Relaxed point defects in Ga2AsTe (P-3m1)

Each is one defect in a periodic cell, named by the atoms that it adds and removes. Nearby atoms may have rearranged, and its site needn't be the most stable one. Unless it was free, the lattice is the bulk crystal's, which may come from another functional.

One Ga vacancy (As14Ga27Te14, charge -1), relaxed in r2SCAN+rVV10:
55
Lattice="8.0847 7.0016 0 -2.0212 10.5023 0 0 0 14.9744" pbc="T T T"
Ga 3.995 6.99 1.243
Ga 8.055 6.997 1.239
Ga 1.937 10.51 1.215
Ga 6.038 10.474 1.233
Ga 4.043 13.928 1.23
Ga -0.021 6.987 1.268
Ga 1.903 3.431 1.403
As 6.05 5.776 1.97
As 3.977 9.355 2.003
As 1.996 5.802 2.13
As -0.022 9.325 2.111
As 2.009 12.829 2.102
As 6.076 12.799 2.133
As -0.175 2.224 2.261
Ga 6.165 6.032 4.354
Ga 4.174 9.442 4.398
Ga 2.001 5.904 4.545
Ga 0.093 9.538 4.523
Ga 2.054 12.918 4.516
Ga 6.198 12.911 4.55
Te 6.611 8.57 4.917
Te 4.176 4.856 5.658
Te 2.175 8.292 5.671
Te 4.121 11.755 5.707
Te 0.007 11.857 5.652
Te 6.104 15.326 5.678
Te 0.076 4.868 5.881
Te -0.058 2.258 9.212
Te -0.037 9.286 9.218
Te 4.041 9.272 9.216
Te 2.011 5.754 9.256
Te 5.996 5.755 9.312
Te 1.99 12.794 9.251
Te 6.039 12.792 9.256
Ga -0.019 4.59 10.491
Ga 2.005 8.123 10.474
Ga 6.041 8.106 10.529
Ga -0.035 11.625 10.477
Ga 4.027 11.607 10.494
Ga 6.054 15.131 10.521
Ga 3.98 4.579 10.604
As -0.028 4.638 12.891
As 1.984 8.131 12.869
As 6.026 8.119 12.918
As -0.034 11.626 12.877
As 4.018 11.607 12.885
As 6.038 15.135 12.916
As 3.98 4.587 13.007
Ga 1.995 10.461 13.748
Ga 6.064 10.458 13.748
Ga 6.054 17.476 13.749
Ga 1.924 3.41 13.836
Ga -0.009 6.97 13.787
Ga 3.992 6.958 13.772
Ga 4.045 13.922 13.765

One Ga vacancy (As14Ga27Te14, charge -3), relaxed in r2SCAN+rVV10:
55
Lattice="8.0847 7.0016 0 -2.0212 10.5023 0 0 0 14.9744" pbc="T T T"
Ga 0.001 0.001 0.016
Ga 1.971 3.523 1.225
Ga 4.056 6.965 1.23
Ga 0.017 7.063 1.225
Ga 2.031 10.469 1.217
Ga 6.119 10.537 1.22
Ga 4.003 14.05 1.216
As 0.012 2.218 1.924
As 6.184 5.908 1.91
As -0.093 9.432 1.907
As 4.084 9.335 2.05
As 2.019 12.835 2.045
As 6.064 12.873 2.048
As 2.017 5.851 2.082
Ga -0.004 2.387 4.298
Ga 6.05 5.88 4.29
Ga 0.005 9.396 4.288
Ga 4.056 9.375 4.431
Ga 2.012 12.889 4.424
Ga 6.073 12.908 4.427
Ga 2.011 5.9 4.46
Te 6.098 8.198 5.647
Te -0.01 11.712 5.643
Te 6.072 15.259 5.639
Te 0.002 4.705 5.689
Te 4.055 4.726 5.686
Te 2.017 8.25 5.693
Te 4.057 11.725 5.691
Te -0.008 2.242 9.336
Te 2.008 5.774 9.282
Te 6.076 5.787 9.328
Te -0.031 9.3 9.327
Te 4.052 9.252 9.283
Te 2.008 12.774 9.288
Te 6.064 12.784 9.269
Ga -0.008 4.593 10.545
Ga 4.055 4.611 10.548
Ga 2.012 8.124 10.542
Ga 4.054 11.604 10.512
Ga 6.062 8.103 10.688
Ga 0.012 11.62 10.686
Ga 6.07 15.097 10.662
As -0.002 4.63 12.925
As 4.047 4.669 12.927
As 1.98 8.165 12.923
As 4.046 11.652 12.89
As 6.054 15.289 13.034
As 6.163 8.067 13.069
As -0.124 11.591 13.066
Ga 2.063 3.452 13.75
Ga -0.06 6.968 13.749
Ga 6.045 10.438 13.743
Ga 2.007 10.535 13.742
Ga 4.098 13.984 13.74
Ga 4.036 7.034 13.754

One Ga vacancy (As14Ga27Te14, charge -2, atomic moments summing to 0.7 μB), relaxed in r2SCAN+rVV10:
55
Lattice="8.0847 7.0016 0 -2.0212 10.5023 0 0 0 14.9744" pbc="T T T"
Ga 0.001 0.009 0.022
Ga 1.97 3.545 1.225
Ga 0.019 7.046 1.221
Ga 4.03 6.984 1.224
Ga 2.043 10.48 1.214
Ga 6.098 10.558 1.213
Ga 4 14.029 1.208
As 6.178 5.911 1.819
As -0.094 9.431 1.842
As -0.001 2.224 1.862
As 2.007 12.84 2.038
As 2.016 5.858 2.095
As 4.081 9.343 2.052
As 6.065 12.878 2.056
Ga 6.11 5.913 4.218
Ga -0.025 9.422 4.239
Ga -0.004 2.356 4.256
Ga 4.047 9.382 4.433
Ga 2.025 12.892 4.417
Ga 6.071 12.896 4.435
Ga 2.015 5.899 4.472
Te 4.121 4.756 5.615
Te 6.102 8.195 5.617
Te -0.014 11.717 5.614
Te 6.079 15.271 5.607
Te 0.005 4.662 5.658
Te 1.975 8.27 5.654
Te 4.053 11.726 5.706
Te 2.012 5.772 9.266
Te 4.089 9.232 9.322
Te 6.06 12.836 9.31
Te -0.013 2.23 9.365
Te 6.079 5.784 9.357
Te -0.037 9.306 9.355
Te 1.945 12.744 9.353
Ga -0.007 4.603 10.536
Ga 2.016 8.118 10.538
Ga 4.049 11.604 10.5
Ga 4.042 4.607 10.554
Ga 6.092 8.078 10.736
Ga 6.068 15.141 10.714
Ga -0.044 11.587 10.755
As 0 4.622 12.916
As 4.059 4.661 12.934
As 1.983 8.157 12.92
As 4.046 11.642 12.877
As 6.164 8.066 13.134
As 6.066 15.285 13.105
As -0.118 11.586 13.155
Ga 2.032 10.516 13.748
Ga 6.044 10.453 13.746
Ga 4.101 13.958 13.739
Ga 2.066 3.469 13.757
Ga -0.039 6.944 13.753
Ga 4.023 7.021 13.757

One As vacancy (As13Ga28Te14, charge +1), loosely relaxed in r2SCAN+rVV10:
55
Lattice="8.0847 7.0016 0 -2.0212 10.5023 0 0 0 14.9744" pbc="T T T"
Ga 0.005 6.969 1.227
Ga 4.037 6.995 1.246
Ga 2.007 10.536 1.24
Ga 5.927 10.576 1.238
Ga 4.073 14.032 1.217
Ga 6.085 17.262 1.151
Ga 1.974 3.491 1.299
As 2.013 5.829 2.136
As 6.07 5.856 2.136
As 0.028 9.321 2.134
As 4.004 9.308 2.145
As 2.023 12.882 2.088
As 6.075 12.87 2.156
Ga 0.049 2.502 3.636
Ga 2.005 5.906 4.538
Ga 6.092 5.898 4.535
Ga 0.004 9.397 4.532
Ga 4.037 9.368 4.538
Ga 2.035 12.912 4.483
Ga 6.056 12.892 4.558
Te 6.258 8.336 5.465
Te -0.122 11.831 5.477
Te 0.007 4.579 5.557
Te 4.072 4.747 5.754
Te 2.026 8.227 5.797
Te 4.013 11.715 5.76
Te 6.085 15.221 5.797
Te -0.01 9.304 9.249
Te -0.011 2.283 9.25
Te 2.014 5.773 9.282
Te 6.02 5.79 9.311
Te 4.043 9.299 9.262
Te 2.03 12.801 9.31
Te 6.057 12.793 9.266
Ga -0.007 4.611 10.504
Ga 2.019 8.127 10.506
Ga 6.065 8.136 10.519
Ga -0.001 11.633 10.503
Ga 4.064 11.615 10.55
Ga 6.069 15.141 10.506
Ga 4.015 4.611 10.592
As -0.011 4.662 12.899
As 2.015 8.143 12.9
As 6.039 8.132 12.914
As 0.015 11.64 12.898
As 6.056 15.16 12.906
As 3.997 4.616 12.997
As 4.061 11.639 12.956
Ga 6.122 10.446 13.745
Ga -2.008 10.512 13.685
Ga 1.942 3.432 13.781
Ga 0.003 6.991 13.76
Ga 4.022 6.966 13.784
Ga 2.039 10.461 13.774
Ga 4.058 13.979 13.76

One As vacancy (As13Ga28Te14, charge -1), loosely relaxed in r2SCAN+rVV10:
55
Lattice="8.0847 7.0016 0 -2.0212 10.5023 0 0 0 14.9744" pbc="T T T"
Ga 3.997 7.039 1.233
Ga -1.975 10.303 1.167
Ga 4.04 14.054 1.216
Ga -0.013 6.994 1.275
Ga 1.985 10.559 1.265
Ga 6.096 10.441 1.448
Ga 1.855 3.245 1.521
As 2.012 5.765 2.036
As 6.051 5.893 2.074
As 3.949 9.36 2.084
As 2.068 12.877 2.138
As 6.02 12.887 2.076
As 0.024 9.348 2.182
Ga -0.205 2.77 3.053
Ga 2.044 5.906 4.422
Ga 6.126 5.898 4.467
Ga 4.08 9.339 4.472
Ga 2.055 12.847 4.539
Ga 6.098 12.908 4.47
Ga 0.038 9.477 4.594
Te 6.417 8.377 5.212
Te 0.048 4.494 5.312
Te 4.105 4.762 5.701
Te 4.114 11.686 5.732
Te 0.03 11.785 5.727
Te 2.066 8.182 5.75
Te 6.106 15.215 5.766
Te -0.02 9.3 9.239
Te -0.034 2.311 9.264
Te 1.978 5.762 9.302
Te 6.002 5.791 9.344
Te 4.042 9.295 9.259
Te 2.032 12.802 9.293
Te 6.076 12.778 9.298
Ga 2.014 8.129 10.513
Ga -0.012 11.643 10.494
Ga 6.066 15.136 10.521
Ga -0.011 4.604 10.617
Ga 3.982 4.598 10.62
Ga 6.058 8.148 10.558
Ga 4.056 11.613 10.571
As 2.003 8.157 12.905
As 6.037 8.17 12.945
As -0.001 11.657 12.884
As 6.039 15.156 12.913
As -0.022 4.649 13.008
As 3.952 4.602 13.018
As 4.052 11.627 12.972
Ga 0.01 0.009 13.691
Ga -0.004 7.009 13.805
Ga 4.027 6.967 13.773
Ga 2.006 10.483 13.794
Ga 4.019 13.974 13.766
Ga 6.086 10.469 13.941
Ga 1.931 3.403 13.97

One As vacancy (As13Ga28Te14, charge -3), loosely relaxed in r2SCAN+rVV10:
55
Lattice="8.0847 7.0016 0 -2.0212 10.5023 0 0 0 14.9744" pbc="T T T"
Ga 0.021 6.966 1.303
Ga 4.007 7.04 1.291
Ga 1.923 10.507 1.261
Ga 6.102 10.476 1.348
Ga 4.036 13.921 1.276
Ga 8.041 7.028 1.359
Ga 1.832 3.389 1.605
As 6.024 5.755 1.987
As 3.975 9.407 2.019
As -0.026 9.285 2.109
As 2.025 12.821 2.122
As 6.082 12.836 2.142
As 2.045 5.817 2.153
Ga -0.191 2.197 2.38
Ga 6.136 6.023 4.359
Ga 4.175 9.432 4.406
Ga 0.093 9.518 4.509
Ga 2.069 12.893 4.525
Ga 6.202 12.923 4.548
Ga 2.009 5.924 4.551
Te 6.585 8.544 4.962
Te 4.162 4.833 5.682
Te 2.171 8.303 5.707
Te 0.013 11.834 5.661
Te 4.139 11.754 5.73
Te 6.097 15.33 5.688
Te 0.08 4.865 5.873
Te -0.057 2.247 9.267
Te 2 5.755 9.296
Te 6.002 5.763 9.349
Te -0.048 9.285 9.259
Te 4.037 9.252 9.255
Te 1.969 12.797 9.274
Te 6.036 12.773 9.277
Ga 1.993 8.117 10.518
Ga 4.004 11.604 10.518
Ga -0.025 4.579 10.56
Ga 6.043 8.106 10.606
Ga -0.037 11.62 10.556
Ga 6.047 15.103 10.565
Ga 3.983 4.582 10.654
As -0.027 4.611 12.946
As 1.983 8.13 12.908
As -0.054 11.639 12.942
As 4.01 11.604 12.904
As 3.965 4.584 13.05
As 6.042 8.126 12.985
As 6.034 15.124 12.95
Ga -0.013 6.944 13.817
Ga 4.004 6.962 13.821
Ga 1.979 10.473 13.787
Ga 4.035 13.916 13.811
Ga 6.038 10.48 13.868
Ga 6.061 17.443 13.878
Ga 1.932 3.417 14.028

One As vacancy (As13Ga28Te14, charge -2, atomic moments summing to 0.6 μB), loosely relaxed in r2SCAN+rVV10:
55
Lattice="8.0847 7.0016 0 -2.0212 10.5023 0 0 0 14.9744" pbc="T T T"
Ga 4.051 13.981 1.242
Ga 0.008 6.952 1.298
Ga 3.995 7.006 1.287
Ga -1.973 10.51 1.321
Ga 1.949 10.52 1.259
Ga 6.069 10.486 1.356
Ga 1.888 3.348 1.486
As 6.059 5.819 2.022
As 3.961 9.373 2.04
As 0.013 9.29 2.144
As 2.045 12.845 2.132
As 6.052 12.857 2.146
As 2.013 5.772 2.16
Ga -0.243 2.239 2.461
Ga 6.134 5.984 4.405
Ga 4.15 9.411 4.426
Ga 0.095 9.501 4.548
Ga 2.066 12.889 4.54
Ga 2.006 5.897 4.561
Ga 6.185 12.911 4.552
Te 6.553 8.497 5.003
Te 4.154 4.812 5.707
Te 2.156 8.265 5.728
Te 4.13 11.734 5.734
Te 0.003 11.828 5.658
Te 6.106 15.301 5.712
Te 0.066 4.778 5.801
Te -0.064 2.261 9.267
Te 1.991 5.756 9.3
Te -0.041 9.286 9.257
Te 4.037 9.261 9.268
Te 1.981 12.797 9.269
Te 6.04 12.789 9.292
Te 6.001 5.77 9.358
Ga 1.995 8.119 10.524
Ga -0.034 11.628 10.521
Ga 4.01 11.609 10.526
Ga -0.029 4.587 10.563
Ga 3.981 4.582 10.634
Ga 6.043 8.114 10.606
Ga 6.053 15.124 10.569
As 1.987 8.14 12.915
As -0.035 11.64 12.908
As 4.017 11.621 12.916
As -0.042 4.63 12.952
As 3.963 4.599 13.03
As 6.03 8.142 12.988
As 6.04 15.151 12.96
Ga -0.008 6.964 13.819
Ga 4.001 6.963 13.82
Ga -2.019 10.489 13.833
Ga 1.99 10.481 13.786
Ga 4.031 13.943 13.786
Ga 1.926 3.415 13.938
Ga 6.037 10.486 13.875

One Te vacancy (As14Ga28Te13, charge -2), loosely relaxed in r2SCAN+rVV10:
55
Lattice="8.0847 7.0016 0 -2.0212 10.5023 0 0 0 14.9744" pbc="T T T"
Ga -0.004 0.05 1.207
Ga 2.005 10.543 1.173
Ga 6.067 10.517 1.235
Ga 4.038 14.026 1.245
Ga 1.994 3.486 1.276
Ga 4.039 7.029 1.253
Ga 0.015 7.123 1.312
As -0.029 2.339 2.118
As 6.07 5.845 2.095
As 2.024 5.851 2.095
As 4.039 9.372 2.09
As 2.037 12.834 2.084
As 6.096 12.869 2.077
As 0.011 9.489 2.156
Ga 0.232 1.818 4.536
Ga 6.022 5.686 4.512
Ga 2.024 5.845 4.51
Ga 4.056 9.331 4.507
Ga 0.034 10.402 4.494
Ga 1.835 12.313 4.491
Ga 6.216 12.897 4.483
Te 3.964 4.388 5.611
Te 0.064 4.478 5.634
Te 1.922 8.295 5.607
Te 6.256 15.363 5.597
Te 5.978 8.045 5.73
Te 4.179 11.716 5.706
Te -0.005 2.313 9.243
Te 2.001 5.79 9.208
Te 6.039 5.795 9.226
Te -0.026 9.334 9.209
Te 4.02 9.316 9.196
Te 1.983 12.802 9.241
Te 6.067 12.805 9.2
Ga 4.026 4.639 10.509
Ga -0.007 4.656 10.522
Ga 2.012 8.135 10.455
Ga 6.043 8.144 10.474
Ga -0.016 11.639 10.533
Ga 4.047 11.647 10.471
Ga 6.062 15.135 10.479
As 2.016 8.161 12.844
As -0.006 4.695 12.917
As 4.024 4.664 12.9
As 6.044 8.175 12.861
As -0.019 11.66 12.911
As 4.036 11.671 12.856
As 6.051 15.165 12.867
Ga 8.054 6.986 13.747
Ga 2.043 10.479 13.72
Ga 2.013 3.491 13.796
Ga 0.01 7.05 13.801
Ga 4.043 7.006 13.764
Ga 6.059 10.506 13.757
Ga 4.047 13.99 13.758

One interstitial Ga atom (As14Ga29Te14, charge +1), relaxed in r2SCAN+rVV10:
57
Lattice="8.0847 7.0016 0 -2.0212 10.5023 0 0 0 14.9744" pbc="T T T"
Ga 2.027 3.53 1.225
Ga 0.01 7.015 1.228
Ga 4.035 7.006 1.226
Ga 8.08 7.017 1.219
Ga 2.014 10.529 1.213
Ga 6.055 10.534 1.212
Ga 4.022 14.017 1.221
As 0.007 2.358 2.037
As 4.045 9.354 2.044
As 6.069 5.844 2.064
As 2.032 5.851 2.089
As 0.011 9.349 2.051
As 2.021 12.852 2.081
As 6.071 12.86 2.054
Ga 0.022 2.407 4.414
Ga 6.049 5.876 4.444
Ga 0.024 9.347 4.429
Ga 3.964 9.407 4.422
Ga 6.085 12.81 4.432
Ga 2.033 5.872 4.475
Ga 2.099 12.922 4.466
Te 0.026 4.7 5.73
Te 2.027 8.211 5.741
Te 6.06 8.25 5.65
Te 0.034 11.705 5.657
Te 4.078 11.709 5.735
Te 6.078 15.181 5.67
Te 4.064 4.73 5.754
Ga 8.082 7.004 7.484
Te 1.986 5.801 9.233
Te 4.035 9.301 9.229
Te 2 12.782 9.215
Te 6.037 12.811 9.238
Te -0.018 2.331 9.295
Te 6.032 5.804 9.311
Te 0.003 9.261 9.316
Ga 3.965 4.589 10.505
Ga -0.022 4.701 10.537
Ga 2.098 8.104 10.545
Ga 6.037 8.163 10.539
Ga 0.012 11.636 10.52
Ga 4.03 11.64 10.496
Ga 6.044 15.103 10.556
As -0.007 4.65 12.915
As 4.042 4.658 12.889
As 2.018 8.156 12.924
As 6.052 8.161 12.917
As -0.006 11.666 12.901
As 4.032 11.658 12.881
As 6.057 15.152 12.933
Ga 2.041 3.492 13.748
Ga -2.016 10.493 13.75
Ga 2.027 10.504 13.744
Ga 6.054 10.494 13.743
Ga 4.037 13.979 13.745
Ga 0.009 6.976 13.758
Ga 4.048 6.981 13.757

One interstitial Ga atom (As14Ga29Te14, charge +3), loosely relaxed in r2SCAN+rVV10:
57
Lattice="8.0847 7.0016 0 -2.0212 10.5023 0 0 0 14.9744" pbc="T T T"
Ga -0.001 11.648 0.103
Ga -0.031 6.978 1.232
Ga 4.031 7.019 1.202
Ga 6.045 10.555 1.233
Ga 4.067 13.991 1.23
Ga -0.001 0.019 1.375
Ga 2 3.489 1.371
Ga 2.017 10.498 1.371
As 6.047 5.836 2.035
As 2.033 5.848 2.056
As 4.074 9.335 2.063
As 6.071 12.849 2.129
As -0.063 2.372 2.192
As 0.002 9.282 2.183
As 2.059 12.853 2.179
Ga 2.031 5.827 4.47
Ga 6.103 5.901 4.454
Ga 4.028 9.385 4.478
Ga 6.074 12.872 4.527
Ga -0.01 2.391 4.602
Ga -0.005 9.347 4.584
Ga 2.052 12.877 4.588
Te 4.089 4.747 5.717
Te 2.058 8.164 5.714
Te 6.041 8.196 5.741
Te 0.028 4.743 5.785
Te 0.017 11.7 5.784
Te 4.083 11.68 5.771
Te 6.035 15.211 5.771
Te -0.098 2.306 9.137
Te -0.028 9.153 9.126
Te 2.086 12.814 9.136
Te 2.01 5.755 9.284
Te 6.032 5.754 9.285
Te 4.013 9.253 9.255
Te 6.035 12.761 9.32
Ga -0.008 11.583 10.071
Ga 0.004 4.576 10.501
Ga 4.02 4.571 10.518
Ga 2 8.113 10.494
Ga 6.062 8.099 10.486
Ga 4.003 11.574 10.499
Ga 6.045 15.12 10.507
As 0.005 11.635 12.484
As -0.032 4.634 12.909
As 4.047 4.624 12.928
As 2.016 8.119 12.902
As 6.058 8.148 12.901
As 4.037 11.634 12.912
As 6.078 15.119 12.923
Ga 2.011 3.435 13.589
Ga -1.979 10.483 13.567
Ga 2.001 10.467 13.604
Ga 4.058 6.968 13.748
Ga 0.022 6.962 13.772
Ga 6.068 10.457 13.769
Ga 4.051 13.95 13.759

One interstitial Ga atom (As14Ga29Te14, charge -1), relaxed in r2SCAN+rVV10:
57
Lattice="8.0847 7.0016 0 -2.0212 10.5023 0 0 0 14.9744" pbc="T T T"
Ga 2.015 3.503 1.227
Ga 0.003 6.997 1.212
Ga 4.034 6.972 1.23
Ga 1.999 10.493 1.212
Ga 6.048 10.455 1.203
Ga 4.025 13.968 1.211
Ga 6.06 17.476 1.214
As 6.079 12.795 2.01
As 0.007 2.313 2.053
As 2.02 5.829 2.099
As 6.073 5.8 2.073
As 0.007 9.314 2.077
As 4.028 9.32 2.076
As 2.013 12.825 2.089
Ga 6.119 12.821 4.414
Ga 0.053 2.368 4.456
Ga 6.093 5.826 4.47
Ga 2.042 5.879 4.506
Ga 0.073 9.344 4.486
Ga 3.971 9.395 4.469
Ga 2.097 12.919 4.486
Te 6.065 8.215 5.677
Te 0.076 11.701 5.745
Te 4.087 11.711 5.747
Te 6.112 15.156 5.735
Te 0.055 4.686 5.776
Te 4.087 4.716 5.781
Te 2.084 8.187 5.838
Ga 8.083 7.005 7.484
Te 3.977 9.325 9.129
Te -0.048 2.355 9.235
Te 1.978 5.798 9.222
Te 5.987 5.812 9.225
Te 1.976 12.793 9.183
Te 6.008 12.826 9.192
Te -0.001 9.296 9.29
Ga 3.967 4.588 10.481
Ga 2.091 8.115 10.501
Ga 5.988 8.172 10.483
Ga 4.02 11.634 10.459
Ga -0.029 11.684 10.499
Ga 6.01 15.142 10.514
Ga -0.055 4.69 10.555
As 4.05 4.683 12.879
As 2.036 8.189 12.894
As 6.057 8.197 12.891
As -0.009 11.71 12.895
As 4.041 11.681 12.867
As 6.054 15.196 12.917
As -0.015 4.715 12.959
Ga 2.029 10.537 13.739
Ga 4.048 14.006 13.744
Ga 0.004 0.034 13.755
Ga 2.039 3.541 13.759
Ga 4.065 7.016 13.757
Ga 0.014 7.055 13.766
Ga 6.058 10.514 13.757

One interstitial Ga atom (As14Ga29Te14, charge -3), relaxed in r2SCAN+rVV10:
57
Lattice="8.0847 7.0016 0 -2.0212 10.5023 0 0 0 14.9744" pbc="T T T"
Ga 0.044 6.995 1.116
Ga 1.997 3.501 1.182
Ga 4.04 6.956 1.231
Ga 1.989 10.433 1.206
Ga 6.076 10.465 1.195
Ga 4.069 14.024 1.16
Ga 6 17.405 1.281
As 2.053 12.812 1.938
As 4.063 9.287 2.039
As 6.127 12.838 1.969
As 0.017 2.28 2.06
As 2.031 5.811 2.092
As 0 9.271 2.106
As 6.029 5.776 2.184
Ga 2.302 12.744 4.323
Ga 4.305 9.104 4.411
Ga 6.456 12.851 4.353
Ga 0.146 2.273 4.457
Ga 2.349 5.684 4.52
Ga 0.264 9.14 4.511
Ga 6.327 5.63 4.595
Te 4.459 11.527 5.447
Te 0.244 11.576 5.618
Te 0.26 4.572 5.764
Te 6.325 8.031 5.794
Te 2.336 8.062 5.826
Te 4.333 4.408 5.906
Te 6.397 15.028 5.889
Ga 2.478 11.955 7.464
Te -0.375 9.559 9.012
Te 1.671 6.017 9.111
Te 5.707 5.986 9.058
Te 3.691 9.557 9.109
Te -0.322 2.468 9.193
Te 5.701 12.969 9.203
Te 1.602 13.094 9.795
Ga -0.275 4.815 10.435
Ga 5.717 8.294 10.45
Ga 1.645 8.384 10.379
Ga 5.756 15.384 10.391
Ga 3.731 5.171 10.607
Ga -0.471 11.683 10.613
Ga 3.796 11.77 10.594
As -0.01 4.705 12.837
As 2.084 8.177 12.776
As 6.106 15.193 12.804
As 6.071 8.161 12.874
As 4.054 4.741 12.955
As -0.075 11.64 12.992
As 4.034 11.674 12.969
Ga 2.021 3.531 13.722
Ga 0.094 7.048 13.674
Ga 2.011 10.45 13.748
Ga 6.107 10.49 13.737
Ga 4.117 14.054 13.705
Ga 4.081 7.052 13.812
Ga 6.029 17.45 13.835

One interstitial As atom (As15Ga28Te14, charge +1), loosely relaxed in r2SCAN+rVV10:
57
Lattice="8.0847 7.0016 0 -2.0212 10.5023 0 0 0 14.9744" pbc="T T T"
As 0.691 10.791 0.43
Ga 2.102 3.362 1.215
Ga 0.014 6.877 1.17
Ga 3.899 7.011 1.173
Ga 7.881 7.059 1.201
Ga 6.156 10.536 1.221
Ga 4.087 14.121 1.252
Ga 2.526 10.884 1.85
As -0.247 9.202 2.002
As 0.049 2.344 2.127
As 2.01 5.769 2.093
As 5.926 5.924 2.095
As 6.06 12.856 2.083
As 4.243 9.293 2.207
As 2.171 13.158 2.46
Ga 0.087 9.55 4.39
Ga 0.037 2.472 4.516
Ga 2.064 5.941 4.481
Ga 6.05 5.967 4.486
Ga 6.12 12.955 4.468
Ga 4.146 9.451 4.604
Ga 2.127 13.094 4.825
Te 6.139 15.334 5.621
Te 2.042 8.308 5.693
Te 0.046 4.81 5.751
Te 6.162 8.264 5.804
Te 0.048 11.8 5.782
Te 4.178 11.794 5.849
Te 4.079 4.942 5.938
Te -0.157 2.334 9.095
Te 1.951 5.713 9.185
Te 6.036 5.777 9.245
Te -0.103 9.241 9.157
Te 3.963 9.304 9.217
Te 2.011 12.791 9.196
Te 5.983 12.778 9.312
Ga -0.122 11.662 10.232
Ga 1.949 8.069 10.352
Ga 5.998 8.128 10.445
Ga -0.052 4.581 10.495
Ga 4.007 4.615 10.471
Ga 6.019 15.12 10.538
Ga 3.972 11.599 10.559
As -0.141 11.675 12.602
As 1.938 7.992 12.732
As 5.991 8.132 12.838
As -0.053 4.58 12.885
As 3.987 4.636 12.866
As 5.999 15.12 12.927
As 3.93 11.59 12.967
Ga 1.826 10.311 13.318
Ga 2.015 3.414 13.71
Ga -0.06 6.91 13.702
Ga 3.997 6.977 13.697
Ga 8.04 6.988 13.699
Ga 6.019 10.426 13.749
Ga 3.957 13.962 13.776

One interstitial As atom (As15Ga28Te14, charge +3), relaxed in r2SCAN+rVV10:
57
Lattice="8.0847 7.0016 0 -2.0212 10.5023 0 0 0 14.9744" pbc="T T T"
Ga 0 0.019 1.22
Ga 2.038 3.562 1.226
Ga 0.016 7.003 1.225
Ga 4.019 7.024 1.229
Ga 2.031 10.509 1.225
Ga 6.062 10.573 1.243
Ga 3.992 14.005 1.249
As 0.02 2.375 2.005
As 6.06 5.842 2.025
As 0.016 9.337 2.025
As 2.032 5.865 2.099
As 4.076 9.361 2.081
As 1.983 12.831 2.081
As 6.07 12.902 2.073
Ga 0.045 2.411 4.39
Ga 6.053 5.852 4.402
Ga 0.041 9.334 4.41
Ga 2.036 5.859 4.493
Ga 3.914 9.434 4.465
Ga 6.102 12.783 4.473
Ga 2.11 12.937 4.485
Te 6.115 8.208 5.641
Te 0.002 11.675 5.671
Te 6.085 15.238 5.687
Te 0.04 4.676 5.755
Te 4.089 4.737 5.758
Te 2.015 8.196 5.769
Te 4.078 11.718 5.766
As 8.077 7.012 7.485
Te 1.988 5.79 9.207
Te 4.046 9.317 9.197
Te 1.974 12.772 9.208
Te 6.023 12.834 9.207
Te -0.021 2.274 9.287
Te 6.063 5.839 9.298
Te -0.053 9.303 9.325
Ga 3.955 4.569 10.485
Ga -0.043 4.737 10.498
Ga 2.148 8.078 10.504
Ga 4.028 11.655 10.473
Ga 6.019 8.179 10.561
Ga 0.012 11.655 10.568
Ga 6.019 15.097 10.576
As -0.008 4.607 12.896
As 4.082 4.68 12.888
As 1.988 8.147 12.888
As 6.048 8.171 12.945
As 4.03 11.644 12.867
As 0.003 11.665 12.945
As 6.043 15.136 12.961
Ga 2.072 3.504 13.715
Ga 0 6.937 13.724
Ga 4.032 7.001 13.747
Ga 2.045 10.484 13.742
Ga 6.045 10.505 13.744
Ga 4.027 13.946 13.74
Ga 6.063 17.489 13.754

One interstitial As atom (As15Ga28Te14, charge -1), loosely relaxed in r2SCAN+rVV10:
57
Lattice="8.0847 7.0016 0 -2.0212 10.5023 0 0 0 14.9744" pbc="T T T"
Ga 0.004 6.934 1.094
Ga 2.023 10.481 1.129
Ga 4.12 14.041 1.099
Ga 1.983 3.516 1.152
Ga 4.024 7.038 1.234
Ga 8.04 7 1.167
Ga 6.023 10.519 1.15
As 2.082 12.868 1.802
As -0.007 9.268 1.876
As -0.049 2.349 1.953
As 2.025 5.825 2.046
As 6.056 5.831 2.031
As 6.085 12.831 2.015
As 4.038 9.358 2.075
Ga 1.992 12.839 4.168
Ga -0.044 2.325 4.333
Ga -0.021 9.235 4.25
Ga 2.02 5.832 4.443
Ga 6.02 5.792 4.421
Ga 6.073 12.792 4.417
Ga 4.048 9.364 4.469
As -0.024 11.593 4.737
Te 4.035 4.576 5.634
Te 3.988 11.734 5.624
Te 6.095 15.186 5.637
Te 0.021 4.612 5.685
Te 1.987 8.194 5.658
Te 6.086 8.152 5.674
Te 0.672 11.969 7.121
Te -0.048 2.297 9.207
Te 2.025 5.795 9.198
Te 6.031 5.843 9.243
Te -0.043 9.331 9.199
Te 3.983 9.354 9.191
Te 6.05 12.824 9.154
Te 2.059 12.937 9.623
Ga -0.023 4.637 10.405
Ga 1.972 8.144 10.436
Ga 6.023 8.207 10.479
Ga -0.057 11.637 10.547
Ga 4.133 11.634 10.522
Ga 6.071 15.157 10.454
Ga 4.044 4.828 10.631
As -0.038 4.647 12.785
As 1.997 8.153 12.822
As 6.062 15.172 12.826
As 6.02 8.168 12.869
As -0.05 11.653 12.923
As 4.051 11.657 12.887
As 4.024 4.726 12.988
Ga -0.006 6.953 13.647
Ga 1.976 3.511 13.696
Ga 8.036 6.982 13.722
Ga 2.021 10.47 13.675
Ga 6.059 10.493 13.71
Ga 4.085 14.014 13.667
Ga 4.018 7.057 13.786
